Relaxed point defects in Cu2HgGeTe2S2 (C2)

Each is one defect in a periodic cell, named by the atoms that it adds and removes. Nearby atoms may have rearranged, and its site needn't be the most stable one. Unless it was free, the lattice is the bulk crystal's, which may come from another functional.

One interstitial Ge atom (Cu12Ge7Hg6S12Te12, charge +1, atomic moments summing to 0.7 μB), loosely relaxed in r2SCAN+rVV10:
49
Lattice="3.6709 -8.7129 5.2185 3.6709 8.7129 5.2185 -5.1231 0 10.4382" pbc="T T T"
S 0.529 -1.588 2.124
Cu 1.249 -3.021 3.691
Cu 1.369 2.727 3.821
Te -0.493 1.053 4.642
Hg 3.704 -0.166 5.33
Te 1.565 -1.83 5.936
Te 1.558 4.042 5.978
Ge 4.174 -6.87 6.802
Cu -0.196 -0.235 6.858
S -1.944 -1.652 7.196
S 4.297 1.348 7.341
S 4.281 -4.314 7.609
Ge 2.402 2.492 7.87
Ge 2.347 -3.217 7.985
Ge 2.264 8.169 7.976
S 0.472 1.363 8.322
S 0.479 -4.432 8.422
Cu -1.229 -3.002 8.849
Cu -1.241 2.799 8.788
Cu 5.06 -0.088 8.922
Te -2.918 0.978 9.569
Te 3.283 3.952 9.831
Te 3.214 -1.663 9.871
Hg 1.062 -5.931 10.448
Hg 1.108 0.032 10.454
Hg 1.07 5.478 10.464
Te -1.065 -1.625 11.026
Te -1.135 3.921 11.118
Te 5.267 1.052 11.263
Cu 3.416 -3.044 12.026
Cu -2.952 -0.066 12.004
Cu 3.5 2.749 12.106
S 1.684 -4.432 12.474
S 1.754 1.36 12.573
Ge -0.172 -3.169 12.896
Ge -0.174 8.195 12.921
Ge -0.168 2.485 13.066
S -2.184 -4.244 13.232
S 4.062 -1.677 13.699
S -2.012 1.299 13.679
Cu 2.385 -0.188 14.106
Te 0.662 4.056 14.936
Te 0.639 -1.85 14.987
Hg -1.314 -5.549 15.083
Hg -1.461 5.712 15.632
Te 2.608 1.102 16.311
Cu 0.822 2.747 17.13
Cu 0.87 -3.065 17.256
S 1.575 -1.556 18.781

S in place of one Cu atom (Cu11Ge6Hg6S13Te12, charge +1), loosely relaxed in r2SCAN+rVV10:
48
Lattice="3.6709 -8.7129 5.2185 3.6709 8.7129 5.2185 -5.1231 0 10.4382" pbc="T T T"
S 0.63 -1.586 2.049
Cu 1.307 -3.027 3.652
Cu 1.328 2.721 3.698
Te -0.442 1.111 4.574
Te 1.587 -1.767 5.858
Te 1.569 4.076 5.883
Cu -0.136 -0.122 6.807
S 3.941 -4.778 7.275
S -1.865 -1.515 7.291
S 4.334 1.369 7.269
Ge 2.458 2.536 7.804
Ge 2.431 8.28 7.843
Ge 2.196 -3.328 7.852
S 0.575 1.371 8.342
S 0.31 -4.449 8.367
Cu -1.33 -2.976 8.923
Cu 5.079 -0.019 8.873
Cu -1.064 2.849 8.877
Te 3.299 -1.79 9.693
Te -2.824 1.176 9.8
Te 3.32 3.963 9.81
Hg 1.136 -5.832 10.397
Hg 1.167 -0.147 10.374
Hg 1.203 5.661 10.45
Te -0.934 4.044 11.123
Te -0.97 -1.753 11.157
Te 5.168 1.096 11.18
Cu 3.441 -2.986 11.96
Cu -2.791 -0.154 12.031
Cu 3.354 2.677 12.085
S 1.787 -4.445 12.51
S 1.686 1.232 12.556
Ge -0.145 2.515 13.017
Ge -0.1 -3.297 13.061
Ge -0.013 8.425 13.059
S -2.06 -4.393 13.56
S 4.193 -1.589 13.586
S -2.051 1.359 13.553
Cu 2.594 -0.088 14.143
Te 0.651 4.008 14.995
Te 0.777 -1.839 15.099
Hg -1.551 -6.211 15.251
Hg -1.463 5.77 15.483
Hg -1.376 -0.078 15.602
Te 2.719 1.191 16.353
Cu 0.919 2.795 17.243
S -0.021 -3.114 17.461
S 1.747 -1.321 18.798

S in place of one Ge atom (Cu12Ge5Hg6S13Te12, charge +2), loosely relaxed in r2SCAN+rVV10:
48
Lattice="3.6709 -8.7129 5.2185 3.6709 8.7129 5.2185 -5.1231 0 10.4382" pbc="T T T"
S 0.63 -1.561 2.075
Cu 1.379 2.755 3.62
Cu 1.343 -2.976 3.715
Te -0.393 1.101 4.54
Hg 3.669 -5.856 5.236
Hg 3.658 5.73 5.226
Hg 3.636 -0.194 5.269
Te 1.556 4.022 5.887
Te 1.426 -1.762 5.957
Cu -0.283 -0.061 6.812
S 4.465 -4.453 7.309
S -1.969 -1.528 7.295
S 4.293 1.373 7.277
S 2.38 -3.578 7.825
Ge 2.39 2.52 7.83
Ge 2.39 8.278 7.83
S 0.309 -4.456 8.352
S 0.484 1.38 8.383
Cu 5.056 -0.066 8.846
Cu -1.247 2.789 8.839
Cu -1.368 -3.051 8.866
Te 3.341 -1.77 9.689
Te -3.011 1.158 9.789
Te 3.227 4.025 9.772
Hg 1.114 -5.875 10.415
Hg 1.154 -0.182 10.388
Hg 1.11 5.723 10.427
Te -1.017 -1.781 11.108
Te 5.19 1.103 11.113
Te -0.992 3.995 11.105
Cu 3.439 -2.98 11.932
Cu -2.779 -0.141 12.011
Cu 3.424 2.747 12.029
S 1.748 -4.435 12.493
S 1.718 1.314 12.49
Ge -0.169 -3.296 13.042
Ge -0.171 2.463 13.052
Ge -0.171 8.379 13.053
S -2.088 -4.433 13.588
S 4.148 -1.56 13.571
S -2.055 1.304 13.605
Cu 2.439 -0.135 14.082
Te 0.683 -1.789 14.986
Te 0.645 3.998 14.999
Te 2.664 1.148 16.313
Cu 1.019 -3.054 17.233
Cu 0.898 2.776 17.255
S 1.625 -1.531 18.797

S in place of one Ge atom (Cu12Ge5Hg6S13Te12, charge +1, atomic moments summing to 0.8 μB), loosely relaxed in r2SCAN+rVV10:
48
Lattice="3.6709 -8.7129 5.2185 3.6709 8.7129 5.2185 -5.1231 0 10.4382" pbc="T T T"
S 0.627 -1.555 2.088
Cu 1.42 2.752 3.626
Cu 1.349 -2.969 3.718
Te -0.4 1.128 4.536
Hg 3.64 5.733 5.237
Hg 3.684 -5.842 5.29
Hg 3.628 -0.212 5.274
Te 1.544 4.017 5.891
Te 1.444 -1.795 5.991
Cu -0.274 -0.064 6.805
S 4.539 -4.448 7.302
S -1.981 -1.513 7.286
S 4.281 1.365 7.277
S 2.368 -3.644 7.829
Ge 2.39 2.519 7.831
Ge 2.389 8.299 7.83
S 0.233 -4.447 8.357
S 0.494 1.371 8.379
Cu 5.053 -0.067 8.849
Cu -1.23 2.79 8.836
Cu -1.411 -3.016 8.868
Te 3.331 -1.795 9.664
Te -3.002 1.158 9.785
Te 3.238 4.027 9.763
Hg 1.099 -5.854 10.371
Hg 1.162 -0.204 10.386
Hg 1.134 5.727 10.413
Te -1.024 -1.79 11.112
Te 5.192 1.125 11.117
Te -0.955 4.001 11.098
Cu 3.439 -2.98 11.928
Cu -2.78 -0.14 12.011
Cu 3.378 2.75 12.023
S 1.744 -4.438 12.49
S 1.701 1.297 12.49
Ge -0.171 -3.311 13.045
Ge -0.171 2.464 13.053
Ge -0.172 8.387 13.05
S -2.085 -4.44 13.596
S 4.151 -1.558 13.56
S -2.038 1.287 13.607
Cu 2.443 -0.135 14.084
Te 0.686 -1.79 14.978
Te 0.615 4.003 15.007
Te 2.657 1.15 16.314
Cu 1.057 -3.025 17.221
Cu 0.886 2.775 17.263
S 1.636 -1.519 18.798

Te in place of one Cu atom (Cu11Ge6Hg6S12Te13, charge +3), loosely relaxed in r2SCAN+rVV10:
48
Lattice="3.6709 -8.7129 5.2185 3.6709 8.7129 5.2185 -5.1231 0 10.4382" pbc="T T T"
S 0.66 -1.486 2.138
Cu 1.27 -2.987 3.718
Cu 1.361 2.843 3.668
Te -0.377 1.112 4.628
Hg 3.812 5.651 5.43
Te 1.587 -1.76 5.923
Te 1.542 4.075 5.924
Cu -0.135 -0.097 6.892
S 3.771 -5.067 7.15
S -1.856 -1.524 7.277
S 4.3 1.382 7.273
Ge 2.237 -3.466 7.781
Ge 2.421 2.537 7.834
Ge 2.431 8.386 7.815
S 0.34 -4.481 8.398
S 0.529 1.397 8.432
Cu 5.087 -0.061 8.815
Cu -1.191 2.838 8.768
Cu -1.298 -2.976 8.895
Te 3.399 -1.915 9.568
Te -2.875 1.188 9.784
Te 3.21 4.044 9.821
Hg 1.215 -0.273 10.309
Hg 1.13 -5.933 10.403
Hg 1.214 5.89 10.353
Te -0.991 -1.736 11.118
Te 5.074 1.09 11.108
Te -0.971 4.094 11.079
Cu 3.424 -2.973 11.959
Cu -2.756 -0.1 12.052
Cu 3.329 2.735 12.055
S 1.731 -4.395 12.449
S 1.623 1.312 12.422
Ge -0.148 -3.252 13.047
Ge 0.008 8.425 13.021
Ge -0.201 2.507 13.062
S -2.13 -4.334 13.505
S 4.174 -1.484 13.506
S -2.064 1.361 13.618
Cu 2.509 -0.003 14.014
Te 0.808 -1.739 14.956
Te 0.697 4.007 14.968
Hg -1.649 -6.255 15.058
Hg -1.353 -0.156 15.656
Te 2.666 1.16 16.337
Cu 0.886 2.794 17.24
Te 0.59 -3.43 17.89
S 1.857 -1.327 19.074

Te in place of one Cu atom (Cu11Ge6Hg6S12Te13, charge +1), loosely relaxed in r2SCAN+rVV10:
48
Lattice="3.6709 -8.7129 5.2185 3.6709 8.7129 5.2185 -5.1231 0 10.4382" pbc="T T T"
S 0.699 -1.452 2.142
Cu 1.342 -2.977 3.695
Cu 1.302 2.587 3.682
Te -0.472 1.026 4.635
Hg 3.839 5.497 5.625
Te 1.612 -1.776 5.936
Te 1.561 3.945 5.887
Cu -0.143 -0.15 6.896
S 3.934 -4.93 7.24
S -1.9 -1.54 7.248
S 4.314 1.35 7.293
Ge 2.315 -3.442 7.795
Ge -3.659 -0.232 7.793
Ge 2.413 2.498 7.84
Ge 2.399 8.322 7.83
S 0.386 -4.451 8.362
S 0.514 1.388 8.422
Cu -1.2 2.855 8.728
Cu -1.302 -3.006 8.821
Cu 5.066 -0.05 8.899
Te 3.337 -1.87 9.659
Te 3.201 4.101 9.738
Te -2.865 1.26 9.766
Hg 1.076 -5.979 10.337
Hg 1.182 -0.19 10.391
Hg 1.064 5.792 10.372
Te -1.023 -1.76 11.013
Te 5.117 1.145 11.166
Te -1.185 4.207 11.156
Cu 3.498 -3.064 11.935
Cu -2.712 -0.077 11.976
Cu 3.378 2.847 11.965
S 1.735 -4.445 12.372
S 1.637 1.452 12.373
Ge -0.151 -3.277 12.913
Ge -0.271 2.542 13.014
S -2.097 -4.375 13.46
S 4.134 -1.527 13.484
S -2.047 1.293 13.623
Cu 2.392 -0.071 13.845
Te 0.792 -1.818 14.767
Te 0.711 3.993 14.934
Hg -1.589 -6.093 15.265
Hg -1.269 -0.241 15.691
Te 2.617 1.072 16.254
Cu 0.908 2.75 17.21
Te 0.669 -3.065 18.184
S 1.964 -1.157 19.341

Te in place of one Cu atom (Cu11Ge6Hg6S12Te13, charge +2, atomic moments summing to 0.7 μB), loosely relaxed in r2SCAN+rVV10:
48
Lattice="3.6709 -8.7129 5.2185 3.6709 8.7129 5.2185 -5.1231 0 10.4382" pbc="T T T"
S 0.679 -1.445 2.136
Cu 1.302 -2.968 3.688
Cu 1.374 2.843 3.676
Te -0.379 1.099 4.639
Hg 3.806 5.628 5.501
Te 1.59 -1.768 5.92
Te 1.543 4.046 5.963
Cu -0.132 -0.106 6.901
S 3.743 -5.059 7.162
S -1.868 -1.52 7.269
S 4.305 1.376 7.268
Ge 2.244 -3.446 7.794
Ge 2.423 8.387 7.827
Ge 2.416 2.511 7.853
S 0.341 -4.469 8.393
S 0.523 1.387 8.454
Cu 5.102 -0.049 8.813
Cu -1.207 2.834 8.76
Cu -1.306 -2.984 8.869
Te 3.389 -1.893 9.592
Te -2.892 1.197 9.769
Te 3.216 4.077 9.783
Hg 1.124 -5.949 10.387
Hg 1.229 -0.243 10.387
Hg 1.194 5.888 10.35
Te -0.987 -1.742 11.078
Te 5.07 1.094 11.112
Te -1.001 4.109 11.075
Cu 3.438 -2.971 11.96
Cu -2.716 -0.084 12.021
Cu 3.361 2.793 12.009
S 1.736 -4.406 12.427
S 1.654 1.369 12.428
Ge -0.145 -3.258 13.008
Ge -0.211 2.512 13.042
Ge -0.011 8.419 13.019
S -2.119 -4.342 13.476
S 4.164 -1.475 13.513
S -2.062 1.354 13.625
Cu 2.441 -0.042 13.995
Te 0.791 -1.783 14.917
Te 0.684 4.015 14.958
Hg -1.663 -6.233 15.076
Hg -1.324 -0.192 15.666
Te 2.66 1.134 16.313
Cu 0.903 2.776 17.219
Te 0.614 -3.472 17.991
S 1.858 -1.327 19.109

Te in place of one Hg atom (Cu12Ge6Hg5S12Te13, charge +2), relaxed in r2SCAN+rVV10:
48
Lattice="3.6709 -8.7129 5.2185 3.6709 8.7129 5.2185 -5.1231 0 10.4382" pbc="T T T"
S 0.636 -1.566 2.073
Cu 1.3 -3.105 3.59
Cu 1.466 2.594 3.769
Te -0.422 1.083 4.581
Te 1.594 -1.866 5.885
Te 1.569 3.993 5.943
Cu -0.181 -0.228 6.783
S -1.954 -1.519 7.348
S 4.195 1.275 7.339
S 4.39 -4.433 7.67
Ge 2.444 8.333 7.82
Ge 2.344 2.496 7.888
Ge 2.433 -3.243 7.969
S 0.431 1.308 8.328
S 0.537 -4.463 8.369
Cu -1.229 -3.101 8.786
Cu -1.298 2.681 8.845
Cu 5.027 -0.108 8.955
Te -3.195 1.245 9.805
Te 3.217 4.009 9.816
Te 3.264 -1.711 9.922
Hg 1.11 -5.941 10.434
Hg 1.111 -0.052 10.426
Hg 1.116 5.757 10.43
Te -1.046 -1.705 10.945
Te 5.415 1.24 11.072
Te -0.992 4.01 11.06
Cu -2.821 -0.122 11.914
Cu 3.514 2.67 12.028
Cu 3.453 -3.11 12.081
S 1.68 -4.459 12.497
S 1.778 1.303 12.534
Ge -0.213 -3.234 12.901
Ge -0.127 2.495 12.99
Ge -0.222 8.332 13.056
S -2.158 -4.434 13.205
S 4.175 -1.519 13.514
S -1.981 1.269 13.522
Cu 2.415 -0.215 14.086
Te 0.657 3.996 14.931
Te 0.634 -1.858 14.986
Hg -1.45 -0.113 15.65
Hg -1.45 5.684 15.648
Te -1.438 -5.062 15.656
Te 2.643 1.081 16.297
Cu 0.758 2.595 17.108
Cu 0.93 -3.103 17.286
S 1.576 -1.554 18.797

Te in place of one Hg atom (Cu12Ge6Hg5S12Te13, charge +1, atomic moments summing to 0.7 μB), loosely relaxed in r2SCAN+rVV10:
48
Lattice="3.6709 -8.7129 5.2185 3.6709 8.7129 5.2185 -5.1231 0 10.4382" pbc="T T T"
S 0.611 -1.553 2.073
Cu 1.288 -3.082 3.578
Cu 1.426 2.608 3.749
Te -0.434 1.067 4.582
Hg 3.671 -0.123 5.217
Hg 3.671 5.694 5.217
Te 1.597 -1.87 5.893
Te 1.56 3.994 5.931
Cu -0.175 -0.229 6.792
S -1.944 -1.548 7.327
S 4.216 1.283 7.331
S 4.389 -4.406 7.655
Ge 2.393 8.312 7.828
Ge 2.351 2.491 7.87
Ge 2.418 -3.251 7.982
S 0.426 1.329 8.322
S 0.52 -4.475 8.37
Cu -1.228 -3.095 8.816
Cu 5.052 -0.11 8.929
Cu -1.326 2.679 8.853
Te -3.214 1.226 9.787
Te 3.245 3.989 9.801
Te 3.268 -1.702 9.889
Hg 1.112 -5.941 10.437
Hg 1.114 -0.024 10.427
Hg 1.12 5.71 10.439
Te -1.047 -1.696 10.971
Te 5.42 1.191 11.097
Te -1.009 3.991 11.075
Cu -2.839 -0.12 11.93
Cu 3.55 2.664 12.018
Cu 3.447 -3.097 12.054
S 1.689 -4.462 12.498
S 1.782 1.333 12.536
Ge -0.199 -3.227 12.896
Ge -0.141 2.486 13.008
Ge -0.187 8.323 13.048
S -2.154 -4.407 13.211
S -2.008 1.275 13.535
S 4.162 -1.564 13.559
Cu 2.413 -0.207 14.069
Te 0.657 3.994 14.941
Te 0.64 -1.847 14.98
Te -1.413 -5.027 15.635
Te 2.649 1.072 16.291
Cu 0.788 2.608 17.123
Cu 0.949 -3.082 17.287
S 1.602 -1.549 18.798

Te in place of one Ge atom (Cu12Ge5Hg6S12Te13, charge +2), loosely relaxed in r2SCAN+rVV10:
48
Lattice="3.6709 -8.7129 5.2185 3.6709 8.7129 5.2185 -5.1231 0 10.4382" pbc="T T T"
S 0.615 -1.533 2.085
Cu 1.45 2.731 3.634
Cu 1.311 -3.027 3.651
Te -0.416 1.173 4.537
Hg 3.61 5.795 5.24
Hg 3.704 -0.183 5.283
Te 1.432 -1.734 5.866
Te 1.574 4.017 5.89
Cu -0.274 -0.065 6.79
S 4.767 -4.497 7.241
S -1.978 -1.499 7.286
S 4.284 1.345 7.303
Te 2.373 -3.654 7.822
Ge 2.394 2.507 7.829
Ge 2.396 8.347 7.827
S -0.009 -4.505 8.426
S 0.49 1.365 8.358
Cu -1.235 2.779 8.811
Cu -1.577 -2.991 8.915
Cu 5.051 -0.068 8.89
Te 3.331 -1.75 9.786
Te -2.971 1.145 9.785
Te 3.215 4.017 9.769
Hg 1.053 -5.879 10.418
Hg 1.08 -0.174 10.362
Hg 1.159 5.78 10.411
Te -1.039 -1.79 11.122
Te 5.224 1.18 11.121
Te -0.885 3.98 11.057
Cu 3.471 -3.038 12.005
Cu -2.784 -0.146 12.011
Cu 3.351 2.719 12.023
S 1.735 -4.45 12.483
S 1.686 1.265 12.48
Ge -0.172 -3.311 13.041
Ge -0.168 2.451 13.047
Ge -0.17 8.408 13.052
S -2.083 -4.449 13.591
S 4.176 -1.533 13.56
S -2.022 1.263 13.603
Cu 2.452 -0.142 14.072
Te 0.711 -1.797 14.969
Te 0.528 3.974 15.051
Hg -1.382 -5.851 15.666
Te 2.633 1.135 16.311
Cu 1.207 -2.991 17.195
Cu 0.882 2.753 17.283
S 1.634 -1.496 18.808

Te in place of one Ge atom (Cu12Ge5Hg6S12Te13, charge +1, atomic moments summing to 0.8 μB), loosely relaxed in r2SCAN+rVV10:
48
Lattice="3.6709 -8.7129 5.2185 3.6709 8.7129 5.2185 -5.1231 0 10.4382" pbc="T T T"
S 0.616 -1.533 2.09
Cu 1.456 2.745 3.635
Cu 1.349 -2.998 3.663
Te -0.428 1.192 4.536
Hg 3.58 5.787 5.244
Hg 3.692 -0.188 5.279
Te 1.454 -1.752 5.901
Te 1.528 4.011 5.897
Cu -0.274 -0.072 6.779
S 4.8 -4.485 7.225
S -1.989 -1.494 7.29
S 4.272 1.337 7.308
Te 2.377 -3.726 7.828
Ge 2.391 2.512 7.832
Ge 2.394 8.346 7.828
S -0.029 -4.497 8.433
S 0.501 1.351 8.352
Cu -1.219 2.768 8.809
Cu -1.586 -2.983 8.915
Cu 5.049 -0.072 8.894
Te 3.313 -1.763 9.758
Te -2.962 1.141 9.782
Te 3.26 4.021 9.758
Hg 1.033 -5.863 10.396
Hg 1.089 -0.183 10.371
Hg 1.195 5.779 10.403
Te -0.843 3.98 11.046
Te -1.045 -1.798 11.122
Te 5.221 1.191 11.125
Cu 3.443 -3.014 11.994
Cu -2.784 -0.145 12.013
Cu 3.334 2.736 12.015
S 1.734 -4.455 12.49
S 1.682 1.266 12.486
Ge -0.172 -3.322 13.044
Ge -0.17 2.457 13.047
Ge -0.172 8.412 13.049
S -2.078 -4.456 13.596
S 4.17 -1.533 13.557
S -2.023 1.266 13.6
Cu 2.449 -0.139 14.076
Te 0.706 -1.796 14.967
Te 0.502 3.977 15.053
Hg -1.369 -5.85 15.699
Te 2.617 1.137 16.314
Cu 1.24 -2.981 17.179
Cu 0.868 2.751 17.29
S 1.641 -1.49 18.8

Cu in place of one S atom (Cu13Ge6Hg6S11Te12, charge +1), loosely relaxed in r2SCAN+rVV10:
48
Lattice="3.6709 -8.7129 5.2185 3.6709 8.7129 5.2185 -5.1231 0 10.4382" pbc="T T T"
S 0.617 -1.568 2.052
Cu 1.319 -3.005 3.633
Cu 1.526 2.376 3.974
Te -0.581 1.132 4.52
Hg 3.622 5.681 5.211
Hg 3.614 -0.143 5.338
Te 1.518 -1.833 5.915
Te 1.506 4.013 5.879
Cu -0.151 -0.158 6.893
S -1.977 -1.443 7.278
S 4.269 1.402 7.31
Cu 3.004 -5.933 7.686
Ge 2.472 -3.579 7.708
Ge 2.349 8.212 7.797
Ge 2.369 2.536 7.852
S 0.37 -4.353 8.359
S 0.503 1.355 8.395
Cu -1.343 -2.944 8.808
Cu 4.95 -0.106 8.832
Cu -1.23 2.739 8.819
Te 3.262 -1.88 9.621
Te -3.066 1.237 9.804
Te 3.236 4.054 9.771
Hg 1.211 -0.159 10.443
Hg 0.91 -5.727 10.459
Hg 1.063 5.681 10.489
Te -1.002 -1.765 11.062
Te 5.254 1.122 11.132
Te -1.057 3.951 11.118
Cu 3.397 -3.022 11.921
Cu -2.804 -0.176 11.916
Cu 3.51 2.812 12.03
S 1.716 -4.432 12.537
S 1.762 1.367 12.481
Ge -0.186 -3.26 13.035
Ge -0.147 2.472 13.074
Ge -0.181 8.445 13.069
S -2.097 -4.414 13.535
S -1.984 1.196 13.533
S 4.124 -1.631 13.55
Cu 2.482 -0.133 14.008
Te 0.669 -1.72 14.956
Te 0.645 4.052 14.975
Hg -1.377 -5.535 15.732
Te 2.615 1.129 16.284
Cu 1.482 -2.722 17.096
Cu 0.875 2.783 17.221
S 1.623 -1.442 18.857

Cu in place of one S atom (Cu13Ge6Hg6S11Te12, charge -1), loosely relaxed in r2SCAN+rVV10:
48
Lattice="3.6709 -8.7129 5.2185 3.6709 8.7129 5.2185 -5.1231 0 10.4382" pbc="T T T"
S 0.587 -1.567 2.067
Cu 1.386 -3.073 3.564
Cu 1.452 2.498 3.734
Te -0.569 1.126 4.499
Hg 3.539 5.736 5.228
Hg 3.637 -0.212 5.31
Te 1.447 3.981 5.831
Te 1.504 -1.882 5.886
Cu -0.158 -0.183 6.825
S -2 -1.457 7.239
S 4.262 1.353 7.273
Cu 2.85 -5.943 7.669
Ge 2.315 8.273 7.73
Ge 2.237 -3.636 7.825
Ge 2.35 2.491 7.802
S 0.452 1.34 8.346
S 0.088 -4.324 8.376
Cu 4.988 -0.119 8.832
Cu -1.348 2.678 8.782
Cu -1.54 -2.88 8.906
Te 3.212 -1.834 9.63
Te 3.305 3.975 9.721
Te -3.243 1.273 9.766
Hg 0.892 -5.775 10.343
Hg 1.135 -0.182 10.411
Hg 1.329 5.794 10.353
Te -0.723 3.974 10.972
Te -1.097 -1.717 11.117
Te 5.442 1.243 11.085
Cu 3.35 -3.032 11.905
Cu -2.898 -0.083 11.915
Cu 3.543 2.73 12.045
S 1.676 -4.478 12.47
S 1.764 1.327 12.48
Ge -0.286 -3.381 12.988
Ge -0.13 2.482 13.037
Ge -0.178 8.441 13.063
S 4.116 -1.619 13.503
S -1.969 1.21 13.538
S -2.052 -4.554 13.66
Cu 2.453 -0.163 14.024
Te 0.652 -1.804 14.884
Te 0.531 4.032 15.021
Te 2.587 1.102 16.273
Hg -0.207 -4.904 17.002
Cu 1.492 -2.863 17.013
Cu 0.874 2.778 17.262
S 1.615 -1.51 18.759

Cu in place of one S atom (Cu13Ge6Hg6S11Te12, charge -3), relaxed in r2SCAN+rVV10:
48
Lattice="3.6709 -8.7129 5.2185 3.6709 8.7129 5.2185 -5.1231 0 10.4382" pbc="T T T"
S 0.593 -1.608 2.139
Cu 1.351 -3.106 3.703
Cu 1.688 2.169 3.909
Te -0.523 1.125 4.552
Te 1.302 4.247 5.233
Hg 3.574 5.761 5.293
Hg 3.71 -0.121 5.568
Te 1.541 -1.785 5.925
Cu -0.284 -0.163 6.772
S -2.012 -1.574 7.246
S 4.405 1.332 7.492
Ge 2.363 2.63 7.572
Ge 2.354 8.331 7.773
Ge 2.356 -3.383 7.923
Cu 4.434 -4.436 8.033
S 0.279 -4.405 8.328
S 0.385 1.388 8.264
Cu -1.376 2.682 8.806
Cu -1.416 -3.021 8.852
Cu 5.139 -0.17 9.046
Te -3.239 1.142 9.724
Te 3.022 -1.499 9.758
Te 3.288 3.903 9.79
Hg 1.065 -5.743 10.33
Hg 1.255 5.675 10.335
Hg 0.969 0.173 10.392
Te -1.035 -1.753 11.024
Te -0.883 3.929 11.037
Te 5.543 1.303 11.117
Cu 3.262 -2.968 11.829
Cu -2.891 -0.203 11.872
Cu 3.543 2.643 12.017
S 1.694 -4.448 12.52
S 1.77 1.337 12.573
Ge -0.241 -3.282 12.971
Ge -0.232 8.288 13.018
Ge -0.141 2.468 13.078
S 4.163 -1.644 13.47
S -1.833 1.012 13.498
S -2.049 -4.495 13.574
Cu 2.488 -0.226 14.063
Te 0.64 -1.799 14.946
Te 0.554 4.015 15.064
Hg -0.943 -5.055 16.094
Te 2.728 1.106 16.259
Cu 0.983 -3.212 17.061
Cu 0.952 2.697 17.26
S 1.563 -1.655 18.669

Cu in place of one S atom (Cu13Ge6Hg6S11Te12, charge -2, atomic moments summing to 0.7 μB), loosely relaxed in r2SCAN+rVV10:
48
Lattice="3.6709 -8.7129 5.2185 3.6709 8.7129 5.2185 -5.1231 0 10.4382" pbc="T T T"
S 0.586 -1.596 2.113
Cu 1.349 -3.083 3.677
Cu 1.677 2.15 3.938
Te -0.527 1.079 4.546
Hg 3.582 5.769 5.248
Te 1.312 4.189 5.391
Hg 3.711 -0.172 5.487
Te 1.536 -1.826 5.936
Cu -0.281 -0.189 6.783
S -2.006 -1.596 7.254
S 4.346 1.342 7.4
Ge 2.351 2.584 7.63
Ge 2.356 8.336 7.743
Ge 2.407 -3.362 7.958
Cu 4.457 -4.468 8.123
S 0.351 -4.429 8.319
S 0.4 1.385 8.253
Cu -1.353 -3.053 8.844
Cu -1.362 2.688 8.799
Cu 5.084 -0.145 8.98
Te -3.208 1.132 9.711
Te 3.248 3.964 9.742
Te 3.048 -1.499 9.787
Hg 1.199 5.68 10.346
Hg 1.051 -5.789 10.355
Hg 0.974 0.17 10.422
Te -1.03 -1.76 11.015
Te -0.904 3.927 11.047
Te 5.52 1.287 11.083
Cu 3.279 -2.928 11.871
Cu -2.879 -0.209 11.865
Cu 3.553 2.68 11.968
S 1.704 -4.44 12.504
S 1.785 1.376 12.561
Ge -0.235 -3.283 12.967
Ge -0.225 8.282 13.019
Ge -0.139 2.479 13.073
S 4.155 -1.591 13.494
S -1.837 1.02 13.491
S -2.047 -4.481 13.573
Cu 2.473 -0.172 14.072
Te 0.675 -1.808 14.939
Te 0.568 4.031 15.034
Hg -0.938 -5.088 16.149
Te 2.68 1.115 16.286
Cu 0.971 -3.202 17.072
Cu 0.906 2.738 17.242
S 1.534 -1.636 18.665

Cu in place of one Te atom (Cu13Ge6Hg6S12Te11, charge +1), relaxed in r2SCAN+rVV10:
48
Lattice="3.6709 -8.7129 5.2185 3.6709 8.7129 5.2185 -5.1231 0 10.4382" pbc="T T T"
S 0.597 -1.542 2.027
Ge -1.133 -0.219 2.846
Cu 1.294 -3.073 3.518
Cu 1.238 2.839 3.522
Cu -0.057 0.873 4.671
Hg 3.571 -5.962 5.155
Hg 3.53 5.717 5.211
Te 1.429 -1.7 5.744
Te 1.413 3.929 5.834
Cu -0.262 -0.211 6.986
S 4.136 -4.386 7.229
S -1.999 -1.595 7.253
S 4.348 1.331 7.283
Ge 2.257 -3.199 7.825
Ge 2.425 2.481 7.784
S 0.481 1.38 8.341
S 0.495 -4.491 8.412
Cu -1.235 -3.058 8.863
Cu 4.998 -0.145 8.873
Cu -1.252 2.797 8.86
Te 3.227 3.994 9.738
Te 3.217 -1.76 9.782
Te -3.008 1.129 9.753
Hg 1.682 -6.196 10.337
Hg 1.055 5.662 10.323
Hg 1.135 -0.045 10.491
Te -0.999 -1.758 11.093
Te -1.079 4.027 11.119
Te 5.222 1.076 11.2
Cu -2.792 -0.154 11.989
Cu 3.463 2.765 12.041
Cu 3.466 -2.974 12.089
S 1.755 -4.44 12.49
S 1.688 1.396 12.554
Ge -0.154 -3.294 13.023
Ge -0.197 8.327 13.035
Ge -0.246 2.527 13.069
S -2.067 -4.445 13.541
S 4.234 -1.451 13.602
S -2.212 1.354 13.584
Cu 2.476 -0.071 14.126
Te 0.687 -1.748 14.963
Te 0.603 4.076 14.986
Hg -1.439 -0.107 15.649
Te 2.858 1.23 16.3
Cu 0.794 -3.053 17.202
Cu 0.941 2.761 17.164
S 1.569 -1.544 18.736
